Crystal record: ZnIn3PTe3Se (P1)

ZnIn3PTe3Se was derived from ZnIn3AsTe4 (P1; itself a constructed crystal) by replacing As by P, then replacing 25% of the Te by Se in an ordered pattern.

How was it computed?
We optimised the atoms and lattice with plane-wave HSE06 in our DFT code. For comparison we relaxed it with r2SCAN (our DFT code) and the machine-learned potential PET-MAD-S 1.6.

Computing times, on virtual CPUs of a shared Intel Xeon server
Method | k-points | One run
HSE06 (our DFT code) | 3×2×2 | 6.3 min on 1 CPU
r2SCAN (our DFT code) | 5×4×4 | 4.1 min on 2 CPUs
PET-MAD-S 1.6 | n/a | under 1 s on 1 CPU
One run is the wall time to compute the 9-atom cell from scratch, at fixed geometry with those k-points, plus any analysis of its bands, orbitals and charges, which differs between methods. Semilocal runs correct the energies, forces and stresses of HSE06 (our DFT code) for a coarse k-mesh, and a single run's time leaves them out.

Spin-orbit coupling is left out of the properties listed below, though the crystal holds Te. The formation energy's elemental references include orthorhombic P. The HSE06 k-mesh is coarse, which can put its gap about 0.05 eV off.

Where are the atoms?
The crystal is triclinic, P1 (No. 1), with a = 6.088 Å, b = 7.384 Å, c = 7.417 Å, α = 80.5°, β = 66.3°, γ = 66.1°. Its sites are Zn (0.000, 0.992, 0.013); P (0.582, 0.095, 0.274); In (0.408, 0.817, 0.375), (0.239, 0.394, 0.188), (0.607, 0.184, 0.580); Se (0.361, 0.709, 0.078); Te (0.765, 0.508, 0.516), (0.123, 0.312, 0.889), (0.957, 0.868, 0.709).

What does the calculation predict?
Property | HSE06 | r2SCAN | PET-MAD-S 1.6
Band gap (eV) | 1.53 | 1.16 | n/a
Formation energy (eV/atom) | −0.505 | −0.518 | −0.532
Volume per atom (Å³) | 31.03 | 30.95 | 30.74
Bulk modulus (GPa) | n/a | n/a | 33

In HSE06 the gap is direct. Local-orbital LDA in the program CP2K disagrees on the band gap, giving 0.57 eV. BEEF-vdW typically makes a semiconductor's gap 0.9 eV too narrow. BEEF-vdW in the program VASP disagrees on the band gap, giving 0.60 eV.

What is known of its stability?
At 0 K, HSE06 finds no imaginary vibration at the zone centre. Its HSE06 energy of mixing from ZnIn3PTe4 and ZnIn3PSe4 in the P1 structure is +5 meV/atom.